Relaxed crystal structures

InGaS3 (Cmc21), relaxed in HSE06:
{"group": "Cmc2_1", "cell": {"a": 3.776, "b": 20.905, "c": 6.185}, "sites": [["In", "4a", 0, 0.327, 0.246], ["Ga", "4a", 0, 0.8747, 0.8017], ["S", "4a", 0, 0.7777, -0.0123], ["S", "4a", 0, 0.8848, 0.441], ["S", "4a", 0, 0.4204, 0.9519]]}

CdInBr3 (Pnma), relaxed in HSE06:
{"group": "Pnma", "cell": {"a": 9.89, "b": 4.154, "c": 15.701}, "sites": [["In", "4c", 0.4903, 0.25, 0.8263], ["Cd", "4c", 0.164, 0.25, 0.0514], ["Br", "4c", 0.2777, 0.25, 0.2082], ["Br", "4c", 0.1707, 0.25, 0.4948], ["Br", "4c", 0.0187, 0.25, 0.8985]]}

MgInBr3 (Pnma), relaxed in HSE06:
{"group": "Pnma", "cell": {"a": 9.778, "b": 3.971, "c": 15.729}, "sites": [["In", "4c", 0.4978, 0.25, 0.8274], ["Mg", "4c", 0.1567, 0.25, 0.0524], ["Br", "4c", 0.2634, 0.25, 0.205], ["Br", "4c", 0.1804, 0.25, 0.4992], ["Br", "4c", 0.0215, 0.25, 0.9023]]}

InAlS3 (Cmc21), relaxed in HSE06:
{"group": "Cmc2_1", "cell": {"a": 3.766, "b": 20.975, "c": 6.157}, "sites": [["In", "4a", 0, 0.3274, 0.246], ["Al", "4a", 0, 0.8744, 0.8068], ["S", "4a", 0, 0.7786, 0.9871], ["S", "4a", 0, 0.883, 0.4465], ["S", "4a", 0, 0.42, 0.9466]]}

LuInS3 (Cmc21), relaxed in r2SCAN:
{"group": "Cmc2_1", "cell": {"a": 3.979, "b": 19.906, "c": 6.479}, "sites": [["Lu", "4a", 0, 0.3293, 0.246], ["In", "4a", 0, 0.89, 0.8085], ["S", "4a", 0, 0.7775, 1.0024], ["S", "4a", 0, 0.89, 0.4366], ["S", "4a", 0, 0.4368, 0.9828]]}

LuInS3 (R-3), relaxed in HSE06:
{"group": "R-3", "cell": {"a": 6.678, "c": 17.877}, "sites": [["Lu", "6c", 0, 0, 0.3497], ["In", "6c", 0, 0, 0.1479], ["S", "18f", 0.3061, 0.0047, 0.2484]]}

CaInI3 (Cmcm), relaxed in HSE06:
{"group": "Cmcm", "cell": {"a": 4.578, "b": 15.277, "c": 11.692}, "sites": [["Ca", "4a", 0, 0, 0], ["In", "4c", 0, 0.2621, 0.25], ["I", "4c", 0, 0.9259, 0.25], ["I", "8f", 0, 0.6357, 0.0521]]}

PbInI3 (Cmcm), relaxed in HSE06:
{"group": "Cmcm", "cell": {"a": 4.669, "b": 15.339, "c": 11.86}, "sites": [["Pb", "4a", 0, 0, 0], ["In", "4c", 0, 0.2496, 0.25], ["I", "4c", 0, 0.9151, 0.25], ["I", "8f", 0, 0.6392, 0.0609]]}

InAlS3 (I41/amd), relaxed in r2SCAN:
{"group": "I4_1/amd", "origin": 2, "cell": {"a": 7.328, "c": 31.911}, "sites": [["Al", "8e", 0, 0.25, 0.206], ["Al", "8c", 0, 0, 0], ["In", "16h", 0, 0.9866, 0.3295], ["S", "16h", 0, 0.9924, 0.2469], ["S", "16h", 0, 0.0018, 0.0727], ["S", "16h", 0, 0.0036, 0.414]]}

InAlS3 (C2/m), relaxed in HSE06:
{"group": "C2/m", "cell": {"a": 16.553, "b": 3.756, "c": 7.132, "beta": 101.79}, "sites": [["Al", "4i", 0.0895, 0, 0.7963], ["In", "4i", 0.3512, 0, 0.687], ["S", "4i", 0.1718, 0, 0.0894], ["S", "4i", 0.4875, 0, 0.2472], ["S", "4i", 0.829, 0, 0.4271]]}

InAlS3 (R3m), relaxed in HSE06:
{"group": "R3m", "cell": {"a": 3.755, "c": 28.589}, "sites": [["In", "3a", 0, 0, 0.7123], ["Al", "3a", 0, 0, 0.5127], ["S", "3a", 0, 0, 0.0013], ["S", "3a", 0, 0, 0.4363], ["S", "3a", 0, 0, 0.2103]]}

InAlS3 (P63mc), relaxed in HSE06:
{"group": "P6_3mc", "cell": {"a": 3.757, "c": 18.86}, "sites": [["In", "2a", 0, 0, 0.0676], ["Al", "2b", "1/3", "2/3", 0.7703], ["S", "2b", "1/3", "2/3", 0.0005], ["S", "2b", "1/3", "2/3", 0.6544], ["S", "2a", 0, 0, 0.3169]]}
